Relaxed structures: Fe4TiSi3

In Fe4TiSi3, every Ti atom was replaced by Zr or Hf. Each began in the structure of Fe4TiSi3, and the atoms and the lattice relaxed within its symmetry.

Fe4TiSi3 (P4/mmm), relaxed in LDA (GPAW):
{"group": "P4/mmm", "cell": {"a": 3.895, "c": 5.507}, "sites": [["Fe", "4i", 0, 0.5, 0.2593], ["Si", "1b", 0, 0, 0.5], ["Si", "1c", 0.5, 0.5, 0], ["Si", "1d", 0.5, 0.5, 0.5], ["Ti", "1a", 0, 0, 0]]}

Fe4TiSi3 (P4/mmm), relaxed in r2SCAN-L (VASP):
{"group": "P4/mmm", "cell": {"a": 3.937, "c": 5.569}, "sites": [["Fe", "4i", 0, 0.5, 0.26], ["Si", "1b", 0, 0, 0.5], ["Si", "1c", 0.5, 0.5, 0], ["Si", "1d", 0.5, 0.5, 0.5], ["Ti", "1a", 0, 0, 0]]}

Fe4TiSi3 (P4/mmm), relaxed in MS2 (VASP):
{"group": "P4/mmm", "cell": {"a": 3.922, "c": 5.554}, "sites": [["Fe", "4i", 0, 0.5, 0.259], ["Si", "1b", 0, 0, 0.5], ["Si", "1c", 0.5, 0.5, 0], ["Si", "1d", 0.5, 0.5, 0.5], ["Ti", "1a", 0, 0, 0]]}

Fe4ZrSi3 (P4/mmm), relaxed in PBEsol (our DFT code):
{"group": "P4/mmm", "cell": {"a": 3.992, "c": 5.742}, "sites": [["Fe", "4i", 0, 0.5, 0.2711], ["Si", "1b", 0, 0, 0.5], ["Si", "1c", 0.5, 0.5, 0], ["Si", "1d", 0.5, 0.5, 0.5], ["Zr", "1a", 0, 0, 0]]}

Fe4ZrSi3 (P4/mmm), relaxed in r2SCAN-L (VASP):
{"group": "P4/mmm", "cell": {"a": 4.012, "c": 5.778}, "sites": [["Fe", "4i", 0, 0.5, 0.2719], ["Si", "1b", 0, 0, 0.5], ["Si", "1c", 0.5, 0.5, 0], ["Si", "1d", 0.5, 0.5, 0.5], ["Zr", "1a", 0, 0, 0]]}

Fe4ZrSi3 (P4/mmm), relaxed in HSE06 (our DFT code):
{"group": "P4/mmm", "cell": {"a": 3.984, "c": 5.702}, "sites": [["Fe", "4i", 0, 0.5, 0.2692], ["Si", "1b", 0, 0, 0.5], ["Si", "1c", 0.5, 0.5, 0], ["Si", "1d", 0.5, 0.5, 0.5], ["Zr", "1a", 0, 0, 0]]}

Fe4ZrSi3 (P4/mmm), relaxed in HISS (our DFT code):
{"group": "P4/mmm", "cell": {"a": 3.962, "c": 5.671}, "sites": [["Fe", "4i", 0, 0.5, 0.2688], ["Si", "1b", 0, 0, 0.5], ["Si", "1c", 0.5, 0.5, 0], ["Si", "1d", 0.5, 0.5, 0.5], ["Zr", "1a", 0, 0, 0]]}

Fe4HfSi3 (P4/mmm), relaxed in PBEsol (our DFT code):
{"group": "P4/mmm", "cell": {"a": 3.984, "c": 5.714}, "sites": [["Fe", "4i", 0, 0.5, 0.2698], ["Hf", "1a", 0, 0, 0], ["Si", "1b", 0, 0, 0.5], ["Si", "1c", 0.5, 0.5, 0], ["Si", "1d", 0.5, 0.5, 0.5]]}

Fe4HfSi3 (P4/mmm), relaxed in LDA (GPAW):
{"group": "P4/mmm", "cell": {"a": 3.958, "c": 5.672}, "sites": [["Fe", "4i", 0, 0.5, 0.2693], ["Hf", "1a", 0, 0, 0], ["Si", "1b", 0, 0, 0.5], ["Si", "1c", 0.5, 0.5, 0], ["Si", "1d", 0.5, 0.5, 0.5]]}

Fe4HfSi3 (P4/mmm), relaxed in r2SCAN-L (VASP):
{"group": "P4/mmm", "cell": {"a": 4.001, "c": 5.738}, "sites": [["Fe", "4i", 0, 0.5, 0.2699], ["Hf", "1a", 0, 0, 0], ["Si", "1b", 0, 0, 0.5], ["Si", "1c", 0.5, 0.5, 0], ["Si", "1d", 0.5, 0.5, 0.5]]}

Fe4HfSi3 (P4/mmm), relaxed in MS2 (VASP):
{"group": "P4/mmm", "cell": {"a": 3.986, "c": 5.69}, "sites": [["Fe", "4i", 0, 0.5, 0.2675], ["Hf", "1a", 0, 0, 0], ["Si", "1b", 0, 0, 0.5], ["Si", "1c", 0.5, 0.5, 0], ["Si", "1d", 0.5, 0.5, 0.5]]}

Fe4HfSi3 (P4/mmm), relaxed in HSE06 (our DFT code):
{"group": "P4/mmm", "cell": {"a": 3.976, "c": 5.682}, "sites": [["Fe", "4i", 0, 0.5, 0.2684], ["Hf", "1a", 0, 0, 0], ["Si", "1b", 0, 0, 0.5], ["Si", "1c", 0.5, 0.5, 0], ["Si", "1d", 0.5, 0.5, 0.5]]}

Fe4HfSi3 (P4/mmm), relaxed in HISS (our DFT code):
{"group": "P4/mmm", "cell": {"a": 3.954, "c": 5.648}, "sites": [["Fe", "4i", 0, 0.5, 0.268], ["Hf", "1a", 0, 0, 0], ["Si", "1b", 0, 0, 0.5], ["Si", "1c", 0.5, 0.5, 0], ["Si", "1d", 0.5, 0.5, 0.5]]}
